Relaxed structures from a DFT study of randomly placed Lu vacancies in Al2Lu (Fd-3m); 5.9 per 100 lattice sites, or 18% of the Lu sites

They can include metastable forms, forms that only their symmetry keeps from distorting, and reference structures, such as a clean host or a free molecule. Many lattices were held, and may come from another functional. Learned potentials proposed many of the starting structures, and made any amorphous part.

A periodic cell (136 Al and 56 Lu atoms), relaxed in PBEsol with the lattice free:
192
Lattice="3.8238 -11.4891 7.6601 -11.503 -7.6705 -3.8307 7.6603 -7.6576 -15.3237" pbc="T T T"
Al -2.916 -16.262 -16.311
Al -4.867 -14.376 -16.265
Al 0.937 -12.474 -16.26
Lu -0.116 -15.322 -15.33
Al 0.977 -18.195 -14.397
Al 2.859 -16.274 -14.379
Al -2.915 -14.359 -14.362
Al -0.98 -20.095 -14.345
Al -0.936 -12.441 -14.304
Al 0.938 -10.514 -14.313
Lu 1.972 -13.328 -13.46
Lu 5.738 -9.552 -13.498
Lu -5.729 -13.421 -13.411
Al -1 -22.029 -12.451
Al -2.933 -20.143 -12.464
Al 2.874 -18.21 -12.476
Al 0.992 -16.234 -12.486
Al -0.931 -14.347 -12.452
Al -2.892 -12.453 -12.473
Al 2.893 -10.522 -12.455
Al 0.925 -8.577 -12.46
Al 6.73 -14.369 -12.431
Al 4.829 -12.446 -12.435
Lu 3.837 -15.341 -11.511
Lu 7.731 -11.445 -11.456
Lu -3.775 -15.358 -11.44
Lu 0.026 -11.476 -11.37
Lu 3.748 -7.715 -11.44
Al -2.878 -18.194 -10.561
Al -0.954 -16.27 -10.556
Al 1.007 -14.36 -10.577
Al -4.804 -12.436 -10.576
Al -2.873 -10.508 -10.565
Al 4.838 -10.534 -10.551
Al -0.977 -8.6 -10.559
Al -1.02 -23.914 -10.549
Al 0.947 -22.035 -10.546
Al 2.898 -20.159 -10.517
Al 4.782 -18.22 -10.53
Al 6.708 -16.296 -10.525
Al 8.592 -14.363 -10.51
Al 2.902 -12.454 -10.549
Al 6.669 -8.589 -10.548
Lu -1.859 -20.979 -9.651
Lu 1.811 -17.322 -9.681
Lu 9.692 -17.227 -9.586
Lu 5.734 -13.372 -9.573
Lu -5.722 -9.582 -9.586
Lu 5.795 -21.165 -9.48
Al 2.902 -22.003 -8.578
Al 0.962 -20.14 -8.593
Al 8.608 -20.083 -8.646
Al -1.008 -18.175 -8.612
Al 6.698 -18.193 -8.615
Al -2.908 -16.29 -8.597
Al 4.77 -16.278 -8.626
Al -4.807 -14.393 -8.63
Al 2.86 -14.351 -8.628
Al -6.689 -12.435 -8.641
Al 0.993 -12.444 -8.574
Al -8.631 -10.54 -8.609
Al -0.963 -10.523 -8.596
Al 6.718 -10.528 -8.632
Al -2.889 -8.654 -8.609
Al 4.835 -8.583 -8.598
Al 2.896 -6.671 -8.591
Lu 0.052 -23.036 -7.764
Lu -0.084 -15.248 -7.754
Lu -0.003 -7.636 -7.77
Lu -3.927 -19.115 -7.727
Lu 3.814 -19.131 -7.67
Lu 7.658 -15.324 -7.669
Lu -3.78 -11.581 -7.733
Lu 3.842 -11.364 -7.651
Al 2.811 -16.27 -6.762
Al -2.887 -22.011 -6.73
Al -0.985 -20.101 -6.721
Al 6.669 -20.045 -6.657
Al 0.918 -18.188 -6.731
Al 8.57 -18.17 -6.68
Al -4.796 -16.304 -6.664
Al -2.918 -14.382 -6.672
Al 4.789 -14.328 -6.747
Al -0.939 -12.445 -6.671
Al 6.72 -12.45 -6.737
Al -6.715 -10.562 -6.701
Al 0.951 -10.545 -6.681
Al -4.795 -8.66 -6.705
Al 2.875 -8.595 -6.708
Al -2.88 -6.739 -6.682
Al 4.826 -6.666 -6.745
Lu -1.949 -17.23 -5.761
Lu -5.827 -13.489 -5.839
Lu -1.914 -9.584 -5.786
Lu 1.907 -21.082 -5.724
Lu 5.635 -17.13 -5.653
Lu 1.967 -13.457 -5.722
Lu -9.655 -9.516 -5.651
Lu 1.995 -5.826 -5.663
Al 0.898 -16.265 -4.856
Al -0.97 -22.01 -4.826
Al -2.901 -20.105 -4.814
Al -4.821 -18.224 -4.789
Al 2.831 -18.194 -4.841
Al -6.716 -16.307 -4.768
Al 8.603 -16.26 -4.789
Al -0.972 -14.355 -4.798
Al 6.738 -14.317 -4.824
Al -2.893 -12.453 -4.808
Al 4.776 -12.426 -4.812
Al -4.795 -10.568 -4.813
Al 2.844 -10.561 -4.795
Al -6.706 -8.654 -4.789
Al 0.93 -8.619 -4.822
Al -0.954 -6.707 -4.795
Al -2.878 -4.805 -4.794
Lu -3.846 -22.964 -3.836
Lu 0.034 -19.069 -3.774
Lu -3.881 -15.331 -3.811
Lu -7.675 -11.535 -3.831
Lu -0.002 -11.486 -3.815
Lu -3.831 -7.675 -3.82
Lu -0.011 -3.83 -3.795
Al -4.809 -20.124 -2.88
Al -2.897 -18.2 -2.878
Al 4.746 -18.143 -2.882
Al -1 -16.266 -2.9
Al 6.721 -16.281 -2.857
Al -6.698 -14.364 -2.912
Al 0.922 -14.351 -2.883
Al -4.794 -12.457 -2.896
Al 2.847 -12.437 -2.866
Al 4.772 -10.572 -2.855
Al -2.877 -10.54 -2.887
Al -8.596 -8.667 -2.858
Al -0.961 -8.614 -2.877
Al -6.714 -6.75 -2.877
Al -4.833 -4.822 -2.902
Al 0.897 -6.659 -2.846
Al 2.838 -4.744 -2.841
Lu 5.66 -13.482 -2
Lu 1.977 -9.484 -2.005
Lu -1.92 -13.414 -1.914
Lu -5.755 -9.586 -1.927
Lu -5.841 -17.162 -1.832
Lu -2.025 -5.673 -1.817
Al -2.89 -16.284 -0.951
Al -4.785 -14.347 -0.95
Al -6.679 -12.436 -0.964
Al 0.947 -12.449 -0.966
Al -8.608 -10.564 -0.96
Al -0.96 -10.538 -0.964
Al -2.876 -8.621 -0.961
Al -4.839 -6.75 -0.961
Al -0.967 -2.881 -0.963
Al -1.007 -18.227 -0.943
Al 4.827 -16.286 -0.894
Al 2.863 -14.354 -0.932
Al 2.847 -6.683 -0.928
Al 0.937 -4.772 -0.929
Lu 0.069 -15.425 -0.094
Lu -3.867 -19.167 0.005
Lu -3.843 -11.526 0.006
Lu 3.815 -11.476 0.005
Lu 0.001 -7.661 0.003
Al 0.94 -10.547 0.944
Al 2.846 -8.639 0.922
Al -6.689 -18.216 0.97
Al -4.772 -16.292 0.999
Al 2.896 -16.288 0.98
Al -2.9 -14.382 0.979
Al 4.788 -14.363 0.971
Al -0.969 -12.479 0.957
Al -2.854 -6.732 0.984
Al -0.911 -4.8 1.009
Al 0.967 -2.895 1.003
Lu -1.915 -17.262 1.904
Lu -5.869 -13.405 1.925
Lu 1.888 -13.432 1.89
Lu -1.914 -9.602 1.912
Lu 2 -5.834 2.015
Al -4.761 -18.218 2.854
Al -6.711 -16.3 2.9
Al -0.985 -14.392 2.875
Al -2.897 -12.496 2.888
Al 4.79 -12.443 2.884
Al 2.843 -10.57 2.86
Al 0.936 -8.657 2.874
Lu -3.911 -15.397 3.912
Lu 0.004 -11.511 3.853
Al 0.944 -14.36 4.757
Al 2.846 -12.457 4.759

A periodic cell (136 Al and 56 Lu atoms), relaxed in PBEsol with the lattice free:
192
Lattice="7.6836 -11.5127 3.8658 -15.325 -3.8265 3.815 -0.0166 -7.6346 -15.3084" pbc="T T T"
Lu -0.084 -7.72 -15.223
Al -2.888 -12.474 -12.39
Al -4.805 -10.529 -12.402
Al 0.971 -8.561 -12.427
Al -0.968 -6.663 -12.414
Lu 3.796 -15.286 -11.451
Lu -7.686 -11.461 -11.487
Lu -3.782 -7.715 -11.524
Lu -3.891 -15.374 -11.356
Al -10.554 -10.479 -10.558
Al 4.754 -18.153 -10.498
Al -0.979 -16.256 -10.522
Al -6.732 -14.314 -10.535
Al 0.983 -14.334 -10.516
Al -4.788 -12.462 -10.508
Al -12.479 -12.386 -10.525
Al 2.906 -12.442 -10.508
Al -2.853 -10.517 -10.506
Al -8.641 -8.574 -10.529
Al -0.95 -8.549 -10.466
Lu -9.635 -13.458 -9.66
Lu 1.864 -9.593 -9.611
Lu -1.872 -13.346 -9.494
Lu -5.68 -9.64 -9.481
Lu -1.911 -5.725 -9.545
Lu 1.858 -17.174 -9.45
Al -6.732 -20.148 -8.573
Al 0.981 -20.097 -8.56
Al -8.634 -18.199 -8.572
Al -0.973 -18.201 -8.588
Al -10.501 -16.273 -8.571
Al 4.784 -16.294 -8.568
Al -2.844 -16.239 -8.586
Al 2.906 -14.354 -8.6
Al -12.449 -14.303 -8.597
Al -4.76 -14.302 -8.562
Al -6.768 -12.442 -8.64
Al 0.982 -12.433 -8.586
Al -8.64 -10.51 -8.628
Al -0.937 -10.478 -8.59
Al -10.55 -8.566 -8.646
Al -2.843 -8.56 -8.603
Al -4.796 -6.72 -8.599
Lu -3.905 -19.032 -7.732
Lu -7.534 -15.319 -7.672
Lu -11.498 -11.474 -7.692
Lu -7.678 -7.628 -7.672
Lu 3.812 -11.51 -7.649
Lu 0.072 -7.588 -7.568
Al -8.633 -20.116 -6.673
Al -6.718 -18.195 -6.657
Al -4.763 -16.231 -6.659
Al 4.788 -14.372 -6.66
Al -10.514 -14.347 -6.718
Al -2.818 -14.341 -6.671
Al -8.635 -12.427 -6.721
Al -0.943 -12.436 -6.653
Al -14.367 -10.501 -6.696
Al -6.758 -10.494 -6.702
Al 0.941 -10.54 -6.68
Al 2.881 -8.655 -6.712
Al -12.455 -8.578 -6.71
Al -4.821 -8.581 -6.664
Al -2.897 -6.704 -6.664
Al -0.994 -4.771 -6.708
Al 0.992 -18.243 -6.633
Al 2.918 -16.327 -6.649
Lu 1.852 -13.497 -5.774
Lu -1.99 -9.612 -5.765
Lu -5.745 -21.038 -5.741
Lu -9.547 -17.217 -5.737
Lu -1.903 -17.139 -5.733
Lu -9.592 -9.565 -5.721
Lu -5.829 -5.677 -5.635
Al -4.783 -18.184 -4.793
Al -6.735 -16.292 -4.775
Al -8.615 -14.361 -4.783
Al 6.707 -14.357 -4.759
Al 4.779 -12.452 -4.764
Al -10.518 -12.445 -4.806
Al -2.852 -12.411 -4.78
Al -12.441 -10.544 -4.827
Al -4.794 -10.543 -4.811
Al 2.855 -10.543 -4.769
Al 0.91 -8.674 -4.757
Al -14.382 -8.572 -4.818
Al -6.747 -8.59 -4.815
Al -1.022 -6.75 -4.755
Al -8.672 -6.712 -4.801
Al -2.885 -4.804 -4.761
Al 0.966 -16.317 -4.721
Al -0.976 -14.364 -4.71
Lu 0.098 -3.924 -3.896
Lu -7.653 -19.145 -3.795
Lu 3.803 -15.328 -3.784
Lu -7.559 -11.476 -3.826
Lu -11.58 -7.709 -3.775
Lu -0.06 -11.58 -3.746
Lu -3.942 -7.743 -3.732
Al -8.624 -16.267 -2.86
Al -0.941 -16.324 -2.851
Al -4.795 -12.455 -2.888
Al 2.871 -12.458 -2.855
Al -10.499 -10.548 -2.892
Al -2.874 -10.534 -2.888
Al 4.781 -10.519 -2.854
Al -0.988 -8.652 -2.862
Al -8.652 -8.602 -2.891
Al -6.709 -6.698 -2.857
Al -2.867 -2.882 -2.859
Al -2.852 -18.211 -2.843
Al -6.726 -14.352 -2.843
Al 0.963 -14.382 -2.844
Al 0.933 -6.751 -2.844
Al -4.741 -4.806 -2.828
Lu -5.691 -17.174 -1.959
Lu -9.496 -5.675 -2
Lu -9.578 -13.378 -1.921
Lu 5.773 -13.432 -1.883
Lu 1.907 -9.584 -1.914
Lu -1.913 -5.771 -1.903
Al -10.486 -8.587 -0.951
Al -12.416 -6.651 -0.953
Al 2.866 -6.734 -0.961
Al 0.934 -4.82 -0.973
Al -0.928 -2.902 -0.981
Al -2.89 -16.333 -0.921
Al -4.792 -14.361 -0.938
Al 2.904 -14.368 -0.927
Al -6.726 -12.469 -0.928
Al 0.997 -12.432 -0.928
Al -8.656 -10.538 -0.933
Al -0.945 -10.532 -0.92
Al -2.846 -8.62 -0.916
Al -4.751 -6.668 -0.903
Al -6.663 -4.8 -0.92
Lu -3.828 -11.499 -0.114
Lu -11.58 -11.42 -0.065
Lu -7.586 -7.708 -0.067
Lu -7.683 -15.32 0.019
Lu 3.836 -11.509 0.024
Lu 0.028 -7.654 0.045
Lu -3.742 -3.747 0.091
Al -12.44 -8.618 0.939
Al -10.481 -6.668 0.897
Al -8.599 -4.782 0.921
Al -6.687 -2.864 0.946
Al -6.702 -18.169 0.962
Al -4.77 -16.286 0.971
Al -2.877 -14.365 0.962
Al 6.742 -12.482 1.007
Al -8.642 -12.422 0.986
Al -0.951 -12.433 0.989
Al -6.717 -10.544 0.994
Al 0.965 -10.537 0.987
Al -4.763 -8.621 0.994
Al 2.886 -8.609 0.992
Al -2.861 -6.713 1.002
Al -0.937 -4.825 0.96
Al 0.95 -2.863 0.97
Lu 1.881 -13.487 1.889
Lu -5.747 -13.384 1.92
Lu -1.944 -9.59 1.923
Lu -5.72 -5.755 1.929
Lu 1.948 -5.62 1.914
Lu 5.77 -9.601 1.965
Lu -9.633 -9.503 1.969
Lu -13.331 -5.831 1.953
Al -4.769 -10.566 2.838
Al -6.717 -8.61 2.833
Al -8.581 -6.684 2.825
Al -10.515 -4.753 2.831
Al -6.679 -16.302 2.912
Al -8.606 -14.36 2.902
Al -0.944 -14.36 2.894
Al -2.866 -12.461 2.859
Al -10.527 -12.432 2.882
Al 4.787 -12.447 2.872
Al 2.873 -10.531 2.902
Al 0.971 -8.604 2.91
Al -0.96 -6.709 2.903
Lu -3.79 -15.34 3.852
Lu 0.024 -11.498 3.851
Lu -7.592 -11.429 3.916
Al -6.689 -14.395 4.821
Al -4.773 -12.491 4.776
Al 2.857 -12.436 4.811
Al -10.505 -10.561 4.817
Al -2.838 -10.56 4.773
Al -8.588 -8.623 4.8
Lu -1.913 -13.391 5.756
Al -4.78 -14.387 6.717

A periodic cell (136 Al and 56 Lu atoms), relaxed in PBEsol with the lattice free:
192
Lattice="0.0211 15.3332 -0.0168 3.8384 -3.8113 -15.3205 -15.3294 -3.8503 -3.8142" pbc="T T T"
Lu -11.459 -0.001 -19.107
Al -10.519 -2.872 -18.21
Al -8.604 -0.972 -18.203
Al -10.487 4.742 -18.17
Al -8.594 6.702 -18.183
Lu -9.714 -5.776 -17.239
Lu -5.722 5.742 -17.248
Lu -5.71 -1.915 -17.119
Lu -9.467 1.837 -17.143
Al -6.733 -4.806 -16.264
Al -8.601 -2.896 -16.299
Al -0.918 -2.867 -16.306
Al -10.533 -0.959 -16.295
Al -2.84 -0.934 -16.301
Al -4.734 0.964 -16.307
Al -6.659 2.896 -16.294
Al -8.592 4.776 -16.277
Al -0.935 4.796 -16.27
Al -10.489 6.691 -16.25
Al -2.844 6.713 -16.269
Al -4.793 8.6 -16.288
Lu 0.024 -0.021 -15.326
Lu -11.467 3.816 -15.332
Lu -3.821 3.83 -15.328
Lu -7.644 7.697 -15.336
Lu 0.009 7.674 -15.316
Al 0.933 -2.868 -14.355
Al 2.845 -0.943 -14.372
Al -2.857 0.953 -14.374
Al -0.936 2.877 -14.352
Al -6.698 4.798 -14.362
Al -12.433 6.685 -14.39
Al -4.784 6.704 -14.378
Al 2.894 6.706 -14.369
Al -10.482 8.618 -14.375
Al -2.81 8.614 -14.355
Al -0.881 10.527 -14.351
Al -8.591 -4.792 -14.345
Al -6.693 -2.894 -14.315
Al -12.465 -0.961 -14.337
Al -4.767 -0.938 -14.324
Al -10.549 0.965 -14.328
Al -8.615 2.91 -14.329
Al 0.967 4.786 -14.344
Lu -9.574 -1.905 -13.507
Lu -5.795 1.866 -13.461
Lu 2.026 9.65 -13.487
Lu -1.965 -1.976 -13.446
Lu -9.575 5.762 -13.391
Lu -5.586 9.585 -13.403
Lu 1.973 1.853 -13.331
Lu -1.965 5.792 -13.317
Al 0.906 -0.979 -12.49
Al -0.934 0.933 -12.487
Al -2.888 2.89 -12.487
Al -4.795 4.763 -12.492
Al -6.699 6.728 -12.478
Al -0.871 8.632 -12.478
Al -8.58 8.658 -12.462
Al -10.498 -4.758 -12.433
Al -12.444 -2.851 -12.414
Al -4.785 -2.855 -12.396
Al 2.849 -2.866 -12.424
Al -6.687 -0.952 -12.415
Al -8.617 0.987 -12.41
Al -10.527 2.898 -12.429
Al -12.459 4.799 -12.445
Al 2.888 4.781 -12.448
Al 0.976 6.698 -12.448
Al -2.812 10.533 -12.42
Lu -11.546 7.765 -11.586
Lu -7.639 -3.788 -11.505
Lu -11.463 0.016 -11.491
Lu -3.762 0.063 -11.465
Lu -0.049 3.747 -11.439
Lu -7.605 3.919 -11.443
Lu 0.039 11.48 -11.441
Al -0.945 -0.986 -10.562
Al -4.792 2.89 -10.56
Al -8.626 6.753 -10.566
Al 0.986 8.616 -10.556
Al -6.676 8.667 -10.557
Al -12.45 -4.754 -10.518
Al -2.856 -2.865 -10.533
Al -10.518 -2.848 -10.539
Al -8.601 -0.935 -10.519
Al 0.967 0.938 -10.54
Al -6.688 0.987 -10.519
Al -12.456 2.903 -10.524
Al -10.541 4.825 -10.54
Al -2.875 4.793 -10.535
Al -0.941 6.68 -10.525
Al -4.769 10.566 -10.533
Lu -13.438 -1.904 -9.586
Lu -13.434 5.786 -9.595
Lu 1.879 5.755 -9.559
Lu -9.559 9.593 -9.591
Lu -5.702 -1.877 -9.527
Lu -9.549 1.951 -9.542
Al -8.598 -2.846 -8.606
Al -2.878 -0.976 -8.634
Al -10.521 -0.934 -8.611
Al -12.447 0.979 -8.615
Al -4.787 0.957 -8.612
Al -6.71 2.887 -8.617
Al 0.986 2.875 -8.6
Al -8.647 4.796 -8.612
Al -0.946 4.791 -8.614
Al -10.537 6.738 -8.637
Al -2.882 6.694 -8.62
Al -12.456 8.65 -8.622
Al -4.787 8.671 -8.588
Al 0.971 10.523 -8.601
Al -6.673 10.559 -8.63
Al -0.923 12.463 -8.633
Lu -7.592 7.614 -7.754
Lu -0.019 -0.038 -7.725
Lu -3.82 3.832 -7.667
Lu -11.494 3.864 -7.662
Lu -0.096 7.667 -7.653
Lu -3.7 11.503 -7.66
Lu -11.498 -3.813 -7.634
Lu -7.592 0.081 -7.547
Al -6.688 -2.878 -6.688
Al -14.36 -2.84 -6.73
Al -4.78 -0.986 -6.721
Al -12.452 -0.94 -6.701
Al -10.534 0.963 -6.685
Al -2.864 0.962 -6.734
Al -8.646 2.897 -6.7
Al -0.939 2.86 -6.723
Al -14.359 4.816 -6.695
Al -6.708 4.782 -6.707
Al 0.98 4.806 -6.72
Al -12.453 6.738 -6.7
Al -4.779 6.714 -6.729
Al -10.531 8.631 -6.711
Al -2.885 8.648 -6.715
Al -8.591 10.538 -6.715
Al -0.909 10.532 -6.695
Al 0.987 12.463 -6.719
Lu -13.406 1.926 -5.758
Lu -9.539 5.746 -5.772
Lu -5.701 9.568 -5.76
Lu -9.57 -1.906 -5.742
Lu -13.496 9.666 -5.679
Al -12.443 -2.855 -4.788
Al -14.357 -0.937 -4.798
Al 0.971 -0.906 -4.791
Al -0.954 0.99 -4.811
Al -10.519 2.863 -4.76
Al -2.86 2.852 -4.788
Al -12.429 4.799 -4.778
Al -4.769 4.77 -4.788
Al -14.358 6.702 -4.78
Al -6.674 6.683 -4.812
Al 0.983 6.754 -4.792
Al -8.595 8.605 -4.814
Al -0.926 8.671 -4.783
Al -10.538 10.53 -4.798
Al -2.883 10.508 -4.783
Al -4.805 12.431 -4.769
Al -6.718 -0.998 -4.744
Al -8.664 0.937 -4.729
Lu -3.842 -0.029 -3.909
Lu -7.605 3.734 -3.862
Lu -0.049 3.928 -3.888
Lu -3.732 7.58 -3.906
Lu -0.06 11.606 -3.887
Lu -11.515 -0.019 -3.785
Lu -11.49 7.657 -3.824
Lu -7.659 11.479 -3.813
Al -8.664 -0.986 -2.866
Al -0.978 -0.943 -2.89
Al -6.706 0.94 -2.862
Al -4.749 2.856 -2.862
Al -10.484 4.775 -2.896
Al -8.586 6.683 -2.902
Al -6.675 8.599 -2.885
Al -4.784 10.521 -2.869
Al -10.555 12.448 -2.873
Al -2.906 12.437 -2.861
Al -2.864 4.76 -2.841
Al -0.922 6.729 -2.839
Lu -5.704 5.731 -1.954
Lu -1.855 1.849 -1.899
Lu -1.908 9.566 -1.946
Lu -5.808 13.475 -1.87
Al -0.953 4.78 -0.952
Al -0.969 12.421 -0.996
Al -2.896 14.349 -1.004
Al -2.857 6.69 -0.947
